Relaxed crystal structures

LuAgTe2 (P-3m1), relaxed in r2SCAN+rVV10:
{"group": "P-3m1", "cell": {"a": 4.275, "c": 6.937}, "sites": [["Lu", "1a", 0, 0, 0], ["Ag", "1b", 0, 0, 0.5], ["Te", "2d", "1/3", "2/3", 0.251]]}
